Relaxed structures from a DFT study of randomly placed Si vacancies in Mo5Si3 (I4/mcm); 6.2 per 100 lattice sites, or 17% of the Si sites

They can include metastable forms, forms that only their symmetry keeps from distorting, and reference structures, such as a clean host or a free molecule. Many lattices were held, and may come from another functional. Learned potentials proposed many of the starting structures, and made any amorphous part.

A periodic cell (120 Mo and 60 Si atoms), relaxed in PBEsol with the lattice free:
180
Lattice="-9.4512 -9.4486 0.0028 -9.5072 9.5047 0.0002 0.0023 0.002 -14.5678" pbc="T T T"
Mo -12.071 -3.979 -14.551
Mo -2.193 0.679 -14.564
Si -7.999 6.315 -14.564
Si -11.05 -6.323 -14.548
Mo -10.164 -2.081 -14.503
Si -12.604 -1.524 -14.545
Mo -7.343 -0.714 -14.523
Mo -11.555 0.856 -14.515
Mo -8.837 2.19 -14.517
Si -4.7 -4.696 -13.448
Mo -4.556 0.019 -13.357
Si -0.047 -0.003 -13.355
Mo -9.6 4.676 -13.379
Mo -9.47 -4.725 -13.329
Mo -14.221 0.056 -13.345
Si -4.746 4.732 -13.346
Mo -8.748 -2.12 -12.167
Mo -11.589 -0.673 -12.19
Mo -7.355 0.744 -12.194
Si -12.619 1.65 -12.162
Mo -10.175 2.159 -12.207
Mo -5.417 2.559 -12.154
Mo -14.939 2.678 -12.154
Mo -6.902 5.47 -12.154
Si -11.107 6.401 -12.179
Mo -8.809 7.368 -12.164
Mo -10.311 -7.306 -12.115
Si -7.89 -6.318 -12.13
Mo -12.056 -5.578 -12.126
Mo -6.864 -3.978 -12.133
Si -11.075 -3.147 -12.114
Mo -13.509 -2.569 -12.132
Mo -4.016 -2.589 -12.143
Si -15.825 -1.548 -12.132
Si -6.284 -1.515 -12.14
Mo -2.192 -0.631 -12.137
Mo -16.853 0.758 -12.127
Si -7.881 3.175 -12.126
Mo -12.094 4.092 -12.138
Si -9.471 0.027 -11.049
Mo -4.643 0.116 -10.965
Mo -9.562 -4.811 -10.86
Si -4.723 -4.713 -10.945
Mo -14.205 0.049 -10.911
Si -0.024 0.006 -10.916
Si -4.75 4.728 -10.922
Mo -9.419 4.86 -10.911
Mo -8.795 -7.253 -9.699
Mo -6.858 -5.424 -9.686
Mo -12.016 -4.067 -9.704
Si -7.927 -3.153 -9.698
Mo -5.463 -2.564 -9.733
Mo -15.035 -2.523 -9.692
Mo -10.194 -2.092 -9.732
Si -12.636 -1.6 -9.706
Si -3.104 -1.518 -9.714
Mo -16.786 -0.783 -9.694
Mo -7.33 -0.698 -9.729
Mo -11.602 0.743 -9.734
Mo -2.164 0.915 -9.72
Si -15.85 1.62 -9.722
Si -6.301 1.651 -9.729
Mo -8.766 2.132 -9.699
Mo -3.889 2.592 -9.709
Mo -13.503 2.652 -9.708
Si -11.05 3.213 -9.743
Mo -6.934 4.095 -9.696
Mo -12.111 5.524 -9.695
Mo -10.155 7.32 -9.706
Si -9.451 -9.437 -8.5
Si -14.183 -4.69 -8.494
Mo -9.662 -4.686 -8.471
Si -4.737 -4.698 -8.483
Mo -4.817 -0.061 -8.474
Si -9.481 0.001 -8.524
Mo -14.114 0.155 -8.463
Mo -9.414 4.851 -8.54
Mo -10.17 -7.293 -7.265
Si -7.858 -6.174 -7.284
Mo -12.007 -5.386 -7.284
Mo -13.363 -2.552 -7.286
Mo -4.077 -2.527 -7.287
Mo -8.725 -2.175 -7.28
Si -15.729 -1.513 -7.274
Mo -11.675 -0.659 -7.302
Mo -2.125 -0.692 -7.3
Mo -7.285 0.644 -7.298
Mo -16.823 0.819 -7.285
Si -3.191 1.585 -7.288
Mo -10.378 2.165 -7.292
Mo -14.9 2.622 -7.284
Mo -5.483 2.618 -7.278
Si -7.946 3.103 -7.296
Mo -12.067 3.973 -7.285
Mo -6.888 5.47 -7.276
Si -11.131 6.358 -7.27
Mo -8.758 7.371 -7.281
Mo -6.876 -3.742 -7.245
Si -14.18 -4.691 -6.071
Mo -9.459 -4.52 -6.065
Mo -4.732 -0.184 -6.082
Si -9.477 -0.017 -6.085
Si -0.009 -0.002 -6.072
Mo -14.118 0.163 -6.099
Mo -9.499 4.76 -6.084
Si -4.737 -4.686 -6.05
Mo -8.717 -7.307 -4.856
Si -10.997 -6.259 -4.88
Mo -6.897 -5.35 -4.854
Mo -14.909 -2.55 -4.859
Mo -10.142 -2.161 -4.859
Si -12.585 -1.546 -4.879
Mo -7.344 -0.954 -4.901
Mo -16.812 -0.648 -4.865
Mo -2.193 0.716 -4.878
Si -6.317 1.475 -4.875
Mo -8.758 2.118 -4.889
Mo -4.006 2.595 -4.865
Mo -13.511 2.678 -4.855
Mo -6.881 3.979 -4.859
Mo -12.113 5.588 -4.858
Si -7.913 6.353 -4.872
Mo -10.303 7.355 -4.863
Mo -12.069 -3.988 -4.826
Mo -5.451 -2.534 -4.843
Mo -11.592 0.756 -4.843
Si -15.8 1.692 -4.823
Si -11.1 3.201 -4.827
Mo -9.367 -4.616 -3.677
Mo -4.65 -0.108 -3.68
Si -0.027 -0.009 -3.653
Mo -14.2 0.06 -3.652
Si -4.722 -4.69 -3.556
Si -9.454 -0.014 -3.627
Si -4.761 4.742 -3.64
Mo -9.498 4.753 -3.636
Mo -2.182 -0.718 -2.467
Mo -10.182 -7.31 -2.447
Si -7.851 -6.308 -2.411
Mo -12.058 -5.431 -2.423
Mo -6.833 -4.02 -2.387
Si -11.059 -3.113 -2.417
Mo -13.49 -2.563 -2.41
Mo -8.757 -2.111 -2.387
Si -6.326 -1.595 -2.441
Si -15.808 -1.545 -2.432
Mo -11.581 -0.672 -2.389
Mo -7.341 0.704 -2.443
Mo -16.826 0.774 -2.417
Si -12.611 1.642 -2.394
Si -3.168 1.587 -2.424
Mo -10.185 2.151 -2.434
Mo -5.478 2.583 -2.447
Mo -14.901 2.7 -2.365
Si -7.903 3.149 -2.422
Mo -12.123 4.085 -2.358
Mo -6.904 5.465 -2.429
Si -11.111 6.37 -2.441
Mo -8.803 7.365 -2.431
Mo -4.049 -2.656 -2.257
Mo -9.462 -4.712 -1.219
Mo -4.674 -0.074 -1.178
Mo -14.21 0.048 -1.208
Si -0.047 -0.016 -1.223
Mo -9.59 4.666 -1.183
Si -4.759 4.741 -1.213
Si -9.466 0.041 -1.103
Mo -12.081 5.458 -0.067
Mo -8.735 -7.338 0.001
Mo -6.825 -5.426 -0.006
Si -7.856 -3.143 0.002
Mo -14.977 -2.568 0
Mo -5.392 -2.532 -0.011
Mo -16.853 -0.695 0
Si -6.331 1.551 0.001
Si -15.785 1.657 -0.002
Mo -4.033 2.605 -0.011
Mo -13.398 2.714 -0.037
Mo -6.894 4 -0.003
Mo -10.37 7.364 -0.024

A periodic cell (120 Mo and 60 Si atoms), relaxed in PBEsol with the lattice free:
180
Lattice="-9.4649 9.4753 0.0016 4.7416 4.7488 12.118 9.4895 9.499 -4.8503" pbc="T T T"
Mo 4.73 9.477 -3.616
Mo 0.008 14.218 -3.628
Si 0.03 18.976 -3.63
Mo 6.931 13.649 -2.486
Mo 5.428 6.876 -2.446
Si 3.124 7.902 -2.359
Mo 7.339 8.801 -2.425
Mo 2.107 10.181 -2.393
Si 6.335 11.143 -2.431
Mo -0.684 11.561 -2.376
Mo 8.774 11.666 -2.433
Mo 4.026 12.084 -2.424
Si 1.599 12.62 -2.415
Mo -2.589 13.509 -2.392
Mo 2.647 14.928 -2.44
Si -1.591 15.84 -2.431
Mo 0.752 16.841 -2.415
Si 3.222 17.359 -2.434
Si 4.773 14.249 -1.328
Mo 0.085 4.842 -1.182
Si 4.731 4.774 -1.207
Mo 4.853 9.39 -1.163
Si 9.476 9.507 -1.212
Mo 0.021 14.228 -1.193
Mo 0.747 2.148 0.02
Si -1.54 3.211 0.009
Mo 2.574 4.064 0.007
Mo 3.952 6.937 -0.009
Mo -0.541 7.471 0.031
Si -3.085 7.908 0.009
Mo 1.982 8.659 -0.007
Mo -7.306 8.759 0.015
Mo -1.984 10.182 -0.001
Mo 7.306 10.199 -0.017
Si 3.153 10.96 -0.015
Si -6.284 11.094 0.02
Mo 0.678 11.507 -0.009
Mo 10.255 11.651 -0.009
Mo -3.967 12.086 0.006
Mo 5.461 12.112 -0.01
Si -1.58 12.681 0.026
Si 7.888 12.684 -0.029
Mo 2.601 13.426 -0.012
Mo -2.601 15.141 -0.006
Mo 6.888 15.115 -0.043
Si 1.628 15.815 0.001
Mo 4.099 16.411 -0.018
Mo -0.775 16.817 -0.007
Mo 2.168 18.263 -0.011
Mo -2.565 5.491 0.102
Mo -5.414 6.854 0.054
Si 4.749 4.771 1.209
Mo 0.048 4.954 1.197
Mo 4.819 9.401 1.19
Mo -4.683 9.483 1.219
Si 9.467 9.486 1.203
Mo 0.012 14.231 1.25
Si 4.747 14.251 1.169
Mo 0.602 7.357 2.322
Mo -2.028 8.64 2.34
Si 1.576 3.202 2.437
Mo 2.622 5.473 2.42
Mo -3.874 6.844 2.374
Mo 5.429 6.902 2.403
Si 3.084 7.901 2.374
Mo 7.323 8.782 2.426
Mo -7.294 10.218 2.44
Mo 2.109 10.191 2.372
Si -3.071 11.038 2.414
Si 6.326 11.091 2.433
Mo -0.681 11.602 2.421
Mo 8.778 11.63 2.405
Mo 4.01 12.07 2.41
Si 1.587 12.623 2.411
Si 11.111 12.684 2.404
Mo -2.577 13.521 2.415
Mo 6.866 13.533 2.4
Mo 2.606 14.942 2.401
Si -1.598 15.837 2.441
Si 7.931 15.862 2.406
Mo 5.478 16.364 2.436
Mo 0.717 16.823 2.419
Si 3.161 17.375 2.424
Mo 2.162 19.7 2.413
Mo -5.415 12.089 2.455
Mo -0.08 4.86 3.573
Si -0.009 9.49 3.554
Si 4.724 14.232 3.628
Mo 9.494 14.25 3.622
Si -4.68 14.254 3.641
Si -0.006 18.932 3.636
Mo 4.773 18.976 3.617
Mo -4.564 9.343 3.666
Mo 4.777 9.399 3.67
Mo 0.015 14.206 3.719
Si 1.563 6.377 4.814
Mo -0.877 7.395 4.832
Mo 2.097 8.791 4.833
Mo -2.162 10.19 4.831
Si -6.187 11.051 4.841
Si 3.124 11.08 4.838
Mo 10.191 11.607 4.84
Mo -3.793 12.113 4.834
Si 7.881 12.628 4.822
Mo 12.097 13.52 4.836
Mo 2.554 13.582 4.84
Mo 2.144 18.129 4.848
Si 3.153 20.538 4.827
Mo 2.631 4.031 4.853
Mo 4.042 6.942 4.851
Mo 7.269 10.178 4.86
Mo 0.657 11.656 4.858
Mo 5.436 12.087 4.87
Mo 6.868 14.956 4.857
Mo -2.539 15.062 4.852
Mo 3.922 16.369 4.855
Mo -0.752 16.759 4.852
Mo 8.786 16.875 4.854
Si 6.331 17.376 4.86
Mo -0.004 4.769 6.03
Mo -4.609 9.377 6.024
Si 0.005 9.51 6.049
Mo 0.124 14.12 6.022
Si 4.768 4.782 6.053
Mo 4.699 9.302 6.054
Si 4.7 14.221 6.079
Mo 9.472 14.243 6.068
Si -0.009 18.935 6.051
Mo 4.756 18.967 6.058
Mo 7.326 8.758 7.249
Mo -5.405 12.089 7.246
Si -1.549 15.779 7.249
Mo 2.594 5.576 7.254
Mo 5.419 6.943 7.258
Mo 0.852 7.389 7.265
Mo -2.09 8.777 7.291
Mo 2.207 10.212 7.272
Si -3.082 11.078 7.255
Si 6.201 11.054 7.286
Mo 8.693 11.607 7.256
Mo -0.647 11.683 7.259
Mo 3.82 12.089 7.26
Si 11.058 12.639 7.263
Mo -2.58 13.514 7.264
Mo 6.856 13.484 7.266
Mo 2.555 14.894 7.276
Mo 12.085 14.998 7.268
Si 7.893 15.837 7.298
Mo 5.461 16.344 7.268
Mo 0.735 16.818 7.261
Mo 10.222 16.871 7.32
Si 3.157 17.344 7.292
Mo 7.395 18.277 7.316
Mo 2.137 19.67 7.252
Si 6.365 20.569 7.284
Mo 4.034 21.588 7.266
Mo 0.115 14.145 8.427
Si 4.737 4.779 8.476
Mo 4.636 9.407 8.455
Si 0.048 9.52 8.513
Si 9.469 9.483 8.481
Si 4.726 14.207 8.556
Si 1.595 6.354 9.695
Mo 4.022 6.906 9.721
Si 6.323 7.91 9.673
Mo 2.155 8.796 9.717
Mo -2.094 10.207 9.723
Mo 7.322 10.218 9.706
Si 3.161 11.106 9.746
Mo 0.752 11.638 9.717
Mo -3.998 12.086 9.701
Mo 5.443 12.112 9.706
Si -1.559 12.64 9.69
Mo -2.576 14.951 9.7
Si 1.617 15.824 9.702
Mo -0.711 16.834 9.701
Mo 2.661 13.544 9.771
Si 4.742 4.757 10.909
Mo 0.045 14.231 10.895
Si 0.052 9.5 11.046

A periodic cell (120 Mo and 60 Si atoms), relaxed in PBEsol with the lattice free:
180
Lattice="-0.0076 -9.4871 -9.6926 -9.4786 9.4822 -4.8489 9.4843 9.4911 -4.8427" pbc="T T T"
Si 0.009 9.509 -18.091
Si -1.605 6.331 -16.954
Mo 2.613 5.549 -16.946
Mo 0.718 7.379 -16.94
Si -4.753 4.744 -15.751
Mo -0.005 4.726 -15.749
Si 4.725 4.749 -15.744
Mo 0.637 1.989 -14.556
Mo 2.563 3.998 -14.557
Mo -0.717 7.398 -14.595
Mo 2.101 8.826 -14.599
Mo -2.097 10.18 -14.605
Mo 0.661 11.551 -14.648
Mo -2.021 0.587 -14.514
Mo 7.347 0.709 -14.54
Si -6.292 1.554 -14.503
Si 3.125 1.59 -14.534
Mo -4.006 2.579 -14.532
Mo 5.468 2.596 -14.531
Si -1.604 3.123 -14.542
Mo -2.615 5.496 -14.53
Si 1.569 6.36 -14.51
Mo 4 6.912 -14.54
Si -3.184 7.937 -14.539
Si -0.001 9.5 -13.35
Mo 4.617 -0.09 -13.278
Mo -4.506 0.004 -13.329
Si -4.738 4.703 -13.321
Mo 0 4.732 -13.32
Si 4.71 4.745 -13.33
Mo 0.094 14.103 -13.303
Si -1.556 -3.05 -12.164
Mo 0.841 -2.035 -12.175
Mo -2.134 -0.59 -12.2
Mo 2.147 0.588 -12.168
Mo -0.842 2.07 -12.164
Mo 2.583 -3.923 -12.127
Mo -4.023 -2.585 -12.114
Mo 5.42 -2.545 -12.109
Si -6.323 -1.456 -12.113
Mo 7.361 -0.712 -12.085
Mo -7.381 0.906 -12.091
Si 6.28 1.533 -12.109
Mo 8.778 2.161 -12.09
Mo -5.428 2.518 -12.099
Mo 3.974 2.597 -12.111
Si 1.525 3.057 -12.145
Mo -2.577 3.909 -12.118
Mo 6.853 3.972 -12.112
Mo -6.917 5.423 -12.127
Mo 2.574 5.442 -12.107
Si -1.606 6.307 -12.124
Mo -4.008 6.865 -12.102
Mo 5.466 6.868 -12.102
Mo 0.661 7.409 -12.058
Si 3.1 7.912 -12.126
Mo -2.073 8.772 -12.07
Mo 2.057 10.291 -12.072
Si -3.107 11.059 -12.134
Mo -0.622 11.609 -12.071
Si 0.018 0.011 -10.962
Mo -4.629 0.111 -10.951
Mo -0.012 -4.708 -10.893
Mo 4.542 0.002 -10.9
Si -4.744 4.702 -10.907
Si 4.704 4.726 -10.901
Mo 0.096 4.836 -10.869
Mo -4.714 9.478 -10.908
Mo 4.712 9.478 -10.915
Mo 0.085 14.126 -10.948
Mo -0.602 7.331 -9.758
Mo -2.059 10.177 -9.765
Mo 0.676 11.553 -9.79
Mo 0.716 -7.368 -9.706
Si -1.59 -6.337 -9.701
Mo 2.598 -5.485 -9.68
Mo -2.615 -4.012 -9.696
Si 1.599 -3.122 -9.73
Mo 4.009 -2.612 -9.683
Mo -0.693 -2.111 -9.683
Si -3.138 -1.571 -9.719
Mo 2.187 -0.67 -9.679
Mo -2.102 0.738 -9.669
Si -6.35 1.614 -9.671
Mo 0.85 2.129 -9.696
Mo 5.409 2.54 -9.692
Mo -3.982 2.605 -9.682
Si 7.858 3.139 -9.671
Si -1.502 3.165 -9.714
Mo -6.901 4.015 -9.714
Mo 2.529 3.999 -9.712
Mo -2.597 5.458 -9.704
Mo 6.874 5.459 -9.692
Si -7.901 6.338 -9.681
Mo -5.462 6.861 -9.691
Mo 3.885 6.879 -9.701
Si -3.089 7.885 -9.665
Si 6.295 7.879 -9.685
Mo 2.06 8.68 -9.747
Si 3.103 11.051 -9.691
Mo -4.003 12.094 -9.688
Si -1.593 12.628 -9.676
Mo 2.612 13.501 -9.676
Mo -2.603 14.973 -9.702
Si 1.62 15.821 -9.698
Mo -0.695 16.835 -9.69
Mo -4.753 0.003 -8.503
Si 0.025 0.016 -8.46
Mo 4.671 0.073 -8.521
Si -4.757 4.717 -8.473
Si 4.701 4.729 -8.487
Mo 0.087 4.863 -8.513
Mo -4.686 9.474 -8.464
Si 0.002 9.465 -8.516
Mo 4.708 9.488 -8.47
Mo 0.012 14.213 -8.493
Mo 0.083 -4.825 -8.447
Si -1.562 -3.205 -7.265
Mo 0.727 -2.133 -7.257
Si 3.16 -1.607 -7.264
Mo -2.124 -0.739 -7.253
Si -3.175 1.59 -7.264
Mo -0.711 2.139 -7.265
Mo -5.579 2.587 -7.251
Mo 4.015 2.603 -7.275
Si 1.589 3.144 -7.274
Mo -2.605 4.017 -7.255
Mo 6.867 3.999 -7.262
Mo -6.92 5.427 -7.266
Mo 2.58 5.471 -7.276
Si 7.933 6.295 -7.276
Mo -4.012 6.879 -7.262
Mo 5.474 6.872 -7.288
Mo -8.763 7.351 -7.293
Si -6.326 7.888 -7.261
Si 3.108 7.896 -7.281
Mo 7.365 8.759 -7.298
Mo -7.331 10.203 -7.287
Si 6.337 11.078 -7.273
Mo -5.461 12.081 -7.271
Mo 4 12.093 -7.267
Si 1.595 12.646 -7.272
Mo -2.605 13.492 -7.269
Mo 2.136 0.705 -7.231
Si -1.603 6.351 -7.249
Mo 0.652 7.419 -7.206
Mo -2.036 8.788 -7.204
Mo 2.051 10.186 -7.249
Si -3.11 11.065 -7.232
Mo -0.659 11.547 -7.222
Mo 0.083 -4.85 -6.089
Mo -0.007 4.767 -6.067
Si 4.716 4.764 -6.051
Si -4.744 4.758 -6.049
Mo -4.627 9.409 -6.006
Mo 4.702 9.482 -6.041
Si -0.001 -0.007 -5.927
Mo -4.032 2.613 -4.853
Si 6.324 7.903 -4.854
Mo 1.964 8.843 -4.863
Mo -0.726 -2.162 -4.82
Mo 2.134 -0.709 -4.79
Mo -2.136 0.696 -4.815
Si 3.158 1.587 -4.834
Mo 0.704 2.132 -4.796
Si -1.608 3.168 -4.837
Mo 2.595 4.026 -4.815
Mo -2.581 5.574 -4.844
Si 1.539 6.375 -4.849
Mo -5.41 6.947 -4.833
Mo 3.969 6.93 -4.832
Mo -0.783 7.54 -4.843
Mo -7.347 8.778 -4.829
Si -4.736 4.768 -3.636
Mo -0.018 4.777 -3.635
Si 4.731 4.778 -3.628
Mo -0.698 2.117 -2.462
Si 1.593 3.188 -2.409
Mo -2.602 4.047 -2.428
Si 0.006 -0.003 -1.297
